Relaxed crystal structures

CeEu2AuO6 (P-1), relaxed in r2SCAN:
{"group": "P-1", "cell": {"a": 3.718, "b": 5.64, "c": 7.115, "alpha": 90.69, "beta": 102.66, "gamma": 90.84}, "sites": [["Ce", "1a", 0, 0, 0], ["Eu", "2i", 0.387, 0.4728, 0.7265], ["Au", "1b", 0, 0, 0.5], ["O", "2i", 0.1238, 0.8022, 0.2876], ["O", "2i", 0.1581, 0.2987, 0.3831], ["O", "2i", 0.4829, 0.7575, 0.9778]]}

LaCeAl2O6 (R32), relaxed in r2SCAN:
{"group": "R32", "cell": {"a": 5.354, "c": 13.079}, "sites": [["Ce", "3a", 0, 0, 0], ["La", "3b", 0, 0, 0.5], ["Al", "6c", 0, 0, 0.2499], ["O", "9d", 0.5364, 0, 0], ["O", "9e", 0.4675, 0, 0.5]]}

LaCeNp2O6 (Pm), relaxed in r2SCAN:
{"group": "Pm", "cell": {"a": 6.707, "b": 3.866, "c": 6.07, "beta": 89.97}, "sites": [["La", "1a", 0.3333, 0, 0.247], ["Ce", "1a", 0.6691, 0, 0.7621], ["Np", "1b", 0.8278, 0.5, 0.2508], ["Np", "1b", 0.1591, 0.5, 0.753], ["O", "1a", 0.3348, 0, 0.654], ["O", "1a", 0.675, 0, 0.3602], ["O", "1b", 0.8354, 0.5, 0.6446], ["O", "1b", 0.1622, 0.5, 0.3623], ["O", "1a", 0.0037, 0, -0.0046], ["O", "1b", 0.5154, 0.5, 0.0098]]}

CeYNp2O6 (Pm), relaxed in r2SCAN:
{"group": "Pm", "cell": {"a": 6.579, "b": 3.816, "c": 5.986, "beta": 90.17}, "sites": [["Y", "1a", 0.3333, 0, 0.252], ["Ce", "1a", 0.6697, 0, 0.7558], ["Np", "1b", 0.8434, 0.5, 0.2429], ["Np", "1b", 0.1798, 0.5, 0.7562], ["O", "1a", 0.3332, 0, 0.6315], ["O", "1a", 0.6612, 0, 0.338], ["O", "1b", 0.8398, 0.5, 0.6344], ["O", "1b", 0.1816, 0.5, 0.3459], ["O", "1a", 0.015, 0, 0.0043], ["O", "1b", 0.4908, 0.5, -0.0133]]}

CeLuNp2O6 (P1), relaxed in r2SCAN:
{"group": "P1", "cell": {"a": 6.514, "b": 3.826, "c": 5.97, "alpha": 92.16, "beta": 90.67, "gamma": 87.74}, "sites": [["Lu", "1a", 0.3333, 0, 0.252], ["Ce", "1a", 0.6738, 0.044, 0.7517], ["Np", "1a", 0.844, 0.5088, 0.2372], ["Np", "1a", 0.1866, 0.5435, 0.7523], ["O", "1a", 0.3354, 0.0257, 0.6215], ["O", "1a", 0.6592, 0.0413, 0.3272], ["O", "1a", 0.8446, 0.5324, 0.6249], ["O", "1a", 0.1926, 0.5193, 0.3343], ["O", "1a", 0.0253, 0.0368, 0.0013], ["O", "1a", 0.5005, 0.5783, 0.9752]]}

CeLuNp2O6 (R3), relaxed in r2SCAN:
{"group": "R3", "cell": {"a": 5.975, "c": 15.259}, "sites": [["Ce", "3a", 0, 0, 0], ["Lu", "3a", 0, 0, 0.2228], ["Np", "3a", 0, 0, 0.5035], ["Np", "3a", 0, 0, 0.7312], ["O", "9b", 0.0554, 0.6974, 0.2839], ["O", "9b", 0.0567, 0.381, 0.7875]]}

CeLu2WO6 (R3), relaxed in r2SCAN:
{"group": "R3", "cell": {"a": 5.67, "c": 14.732}, "sites": [["Ce", "3a", 0, 0, 0], ["Lu", "3a", 0, 0, 0.2206], ["Lu", "3a", 0, 0, 0.5073], ["W", "3a", 0, 0, 0.7177], ["O", "9b", 0.0835, 0.7166, 0.2896], ["O", "9b", 0.0367, 0.3451, 0.7903]]}

CeGd2NpO6 (Pm), relaxed in r2SCAN:
{"group": "Pm", "cell": {"a": 5.978, "b": 3.815, "c": 6.533, "beta": 90.47}, "sites": [["Ce", "1a", 0, 0, 0], ["Gd", "1a", 0.4912, 0, 0.6604], ["Gd", "1b", 0.4916, 0.5, 0.1617], ["Np", "1b", 0.9979, 0.5, 0.5026], ["O", "1a", 0.2411, 0, 0.3267], ["O", "1a", 0.5812, 0, 0.9944], ["O", "1a", 0.8755, 0, 0.6566], ["O", "1b", 0.2338, 0.5, 0.8288], ["O", "1b", 0.5836, 0.5, 0.4984], ["O", "1b", 0.8736, 0.5, 0.1654]]}
